Relaxed structures: Fd-3m MgAl2O4(110) on P-43m Cu3TaTe4(110)

1 cell of MgAl2O4(110) on 1 of Cu3TaTe4(110), with [1-10] along [001]; the film is strained by +3.6% and +3.6% in the plane and −1.7% along its normal. The learned potential PET-MAD placed the film on the substrate, for up to three pairs of terminations. DFT then relaxed up to 6 Å on each side of the interface, with the rest of the substrate held and the rest of the film rigid, and the same atoms of each slab alone.

The interface (28 Al, 18 Cu, 14 Mg, 56 O, 6 Ta and 24 Te atoms), relaxed in r2SCAN+rVV10:
146
Lattice="5.9073 0 0 0 8.3542 0 0 0 60.48" pbc="T T F"
Te 4.506 0.056 6.954
Cu 3.136 2.038 7.486
Te 1.46 6.197 9.087
Cu 0.011 8.347 9.145
Ta 2.956 8.34 9.146
Te 1.381 2.213 9.228
Te 4.481 4.18 11.169
Cu 2.918 6.252 11.225
Cu 2.976 2.077 11.264
Te 4.487 8.332 11.317
Te 1.424 2.014 13.332
Cu 0 4.177 13.332
Ta 2.954 4.177 13.332
Te 1.424 6.341 13.332
Te 4.484 0 15.346
Cu 2.954 2.089 15.42
Cu 2.954 6.266 15.42
Te 4.484 4.177 15.495
Cu 0 0 17.509
Ta 2.954 0 17.509
Te 1.424 2.163 17.509
Te 1.424 6.191 17.509
Te 4.484 4.177 19.523
Cu 2.954 2.089 19.598
Cu 2.954 6.266 19.598
Te 4.484 0 19.672
Te 1.424 2.014 21.686
Cu 0 4.177 21.686
Ta 2.954 4.177 21.686
Te 1.424 6.341 21.686
Te 4.484 0 23.7
Cu 2.954 2.089 23.775
Te 4.484 4.177 23.85
Cu 2.954 6.266 23.775
Cu 0 0 25.863
Ta 2.954 0 25.863
Te 1.424 2.163 25.863
Te 1.424 6.191 25.863
Te 4.496 4.151 27.851
Cu 2.987 6.249 27.931
Te 4.483 0.005 28.03
Cu 2.928 2.082 27.96
Cu 0.022 4.16 30.006
Ta 2.962 4.173 30.006
Te 1.4 6.344 29.975
Te 1.475 2.028 30.097
Cu 2.522 5.741 32.149
Te 4.463 4.085 32.214
O 1.494 5.979 33.727
O 1.353 2.455 34.054
Al 1.373 4.271 34.102
Mg 1.377 7.491 35.043
Mg 4.3 5.225 35.232
O 2.895 0.369 35.304
O 5.748 0.355 35.303
O 2.708 4.123 35.335
O 0.034 4.179 35.32
Al 0.038 2.136 35.368
Al 2.691 2.148 35.374
O 4.326 2.203 36.296
Al 4.32 0.097 36.444
O 1.355 2.411 36.641
Al 1.361 4.373 36.717
O 1.365 6.298 36.731
O 4.314 6.531 36.674
O 3.027 0.008 38.009
O 5.604 0.005 38.008
Mg 4.316 3.319 37.984
O 0.035 4.491 38.038
O 2.687 4.49 38.039
Al 2.838 6.455 38.005
Al 5.794 6.453 38.003
Mg 1.361 1.072 38.059
O 1.361 6.298 39.269
O 4.316 6.551 39.267
Al 4.316 0.159 39.405
Al 1.361 4.336 39.405
O 4.315 2.122 39.541
O 1.363 2.374 39.542
O 3.002 0.299 40.804
O 5.63 0.301 40.806
Al 2.838 2.247 40.806
Al 5.792 2.248 40.805
O 0.047 4.195 40.806
O 2.675 4.195 40.805
Mg 4.314 5.339 40.805
Mg 1.363 7.51 40.806
O 4.315 2.121 42.07
O 1.362 2.374 42.069
Al 4.315 0.159 42.206
Al 1.362 4.336 42.206
O 1.361 6.299 42.343
O 4.316 6.551 42.343
O 3.001 0.018 43.608
O 5.629 0.018 43.606
Mg 1.36 1.162 43.606
Mg 4.316 3.333 43.607
O 0.049 4.476 43.605
O 2.676 4.478 43.607
Al 2.839 6.425 43.606
Al 5.792 6.424 43.607
O 1.361 6.298 44.871
O 4.316 6.551 44.87
Al 4.316 0.159 45.007
Al 1.361 4.336 45.007
O 4.315 2.122 45.144
O 1.363 2.374 45.144
O 3.002 0.299 46.407
O 5.63 0.301 46.408
Al 2.838 2.247 46.408
Al 5.792 2.248 46.408
O 0.047 4.195 46.409
O 2.675 4.195 46.408
Mg 4.314 5.339 46.408
Mg 1.363 7.51 46.408
O 4.315 2.121 47.672
O 1.362 2.374 47.671
Al 4.315 0.159 47.808
Al 1.362 4.336 47.809
O 1.361 6.299 47.945
O 4.316 6.551 47.946
O 3.021 0.011 49.195
O 5.609 0.012 49.197
Mg 1.361 1.074 49.162
Mg 4.317 3.308 49.223
O 0.031 4.49 49.177
O 2.692 4.489 49.176
Al 2.836 6.465 49.208
Al 5.795 6.465 49.208
Al 1.361 4.375 50.485
O 1.362 6.286 50.489
O 4.315 6.557 50.518
O 1.36 2.428 50.572
Al 4.316 0.112 50.775
O 4.317 2.182 50.907
Al 0.04 2.145 51.837
Al 2.685 2.147 51.833
O 2.877 0.366 51.912
O 5.754 0.364 51.916
O 2.738 4.121 51.909
O 5.893 4.126 51.916
Mg 4.312 5.243 51.903
Mg 1.365 7.449 52.253
Al 1.365 4.312 53.099
O 1.364 2.481 53.169
O 1.38 5.943 53.537

The strained slab of Fd-3m MgAl2O4(110) alone (28 Al, 14 Mg and 56 O atoms), relaxed in r2SCAN+rVV10:
98
Lattice="5.9073 0 0 0 8.3542 0 0 0 33.6" pbc="T T F"
O 1.37 5.929 6.87
O 1.362 2.469 7.234
Al 1.363 4.297 7.302
Mg 1.363 7.441 8.139
O 2.88 0.353 8.495
O 5.751 0.352 8.494
O 2.731 4.115 8.501
O 5.9 4.117 8.498
Mg 4.314 5.227 8.504
Al 0.042 2.129 8.566
Al 2.681 2.13 8.568
O 4.316 2.178 9.499
Al 4.316 0.103 9.634
O 1.361 2.416 9.833
Al 1.361 4.367 9.912
O 1.361 6.281 9.92
O 4.315 6.542 9.888
O 3.023 0.004 11.21
O 5.606 0.005 11.209
Mg 1.361 1.066 11.247
Mg 4.314 3.304 11.182
O 0.033 4.483 11.227
O 2.689 4.483 11.228
Al 2.833 6.456 11.2
Al 5.796 6.456 11.2
O 1.361 6.291 12.464
O 4.315 6.545 12.463
Al 4.315 0.153 12.6
Al 1.361 4.33 12.6
O 4.314 2.115 12.736
O 1.362 2.368 12.737
O 3.002 0.293 13.999
O 5.629 0.295 14.001
Al 2.838 2.241 14.001
Al 5.792 2.242 14
O 0.046 4.189 14.001
O 2.674 4.188 14
Mg 4.313 5.333 14
Mg 1.362 7.504 14.001
O 4.314 2.114 15.265
O 1.362 2.368 15.264
Al 4.314 0.153 15.401
Al 1.361 4.33 15.401
O 1.361 6.292 15.538
O 4.316 6.545 15.538
O 3 0.012 16.803
O 5.628 0.011 16.802
Mg 1.359 1.156 16.801
Mg 4.316 3.327 16.802
O 0.048 4.47 16.801
O 2.676 4.472 16.802
Al 2.838 6.419 16.802
Al 5.791 6.418 16.802
O 1.361 6.291 18.066
O 4.315 6.545 18.065
Al 4.315 0.153 18.202
Al 1.361 4.33 18.202
O 4.314 2.115 18.339
O 1.362 2.368 18.34
O 3.002 0.293 19.602
O 5.629 0.295 19.603
Al 2.838 2.241 19.603
Al 5.792 2.242 19.603
O 0.046 4.189 19.604
O 2.674 4.188 19.603
Mg 4.313 5.333 19.603
Mg 1.362 7.504 19.603
O 4.314 2.114 20.867
O 1.362 2.368 20.866
Al 4.314 0.153 21.003
Al 1.361 4.33 21.004
O 1.361 6.292 21.14
O 4.316 6.545 21.141
O 3.02 0.005 22.39
O 5.608 0.005 22.392
Mg 1.361 1.067 22.357
Mg 4.316 3.301 22.419
O 0.031 4.483 22.372
O 2.691 4.482 22.371
Al 2.835 6.458 22.403
Al 5.795 6.458 22.403
Al 1.36 4.369 23.68
O 1.361 6.279 23.684
O 4.314 6.551 23.713
O 1.359 2.422 23.767
Al 4.316 0.105 23.97
O 4.316 2.176 24.102
Al 0.04 2.139 25.033
Al 2.684 2.14 25.028
O 2.876 0.359 25.107
O 5.753 0.357 25.112
O 2.738 4.114 25.104
O 5.892 4.12 25.112
Mg 4.311 5.237 25.098
Mg 1.364 7.443 25.448
Al 1.365 4.306 26.294
O 1.363 2.474 26.364
O 1.379 5.937 26.732
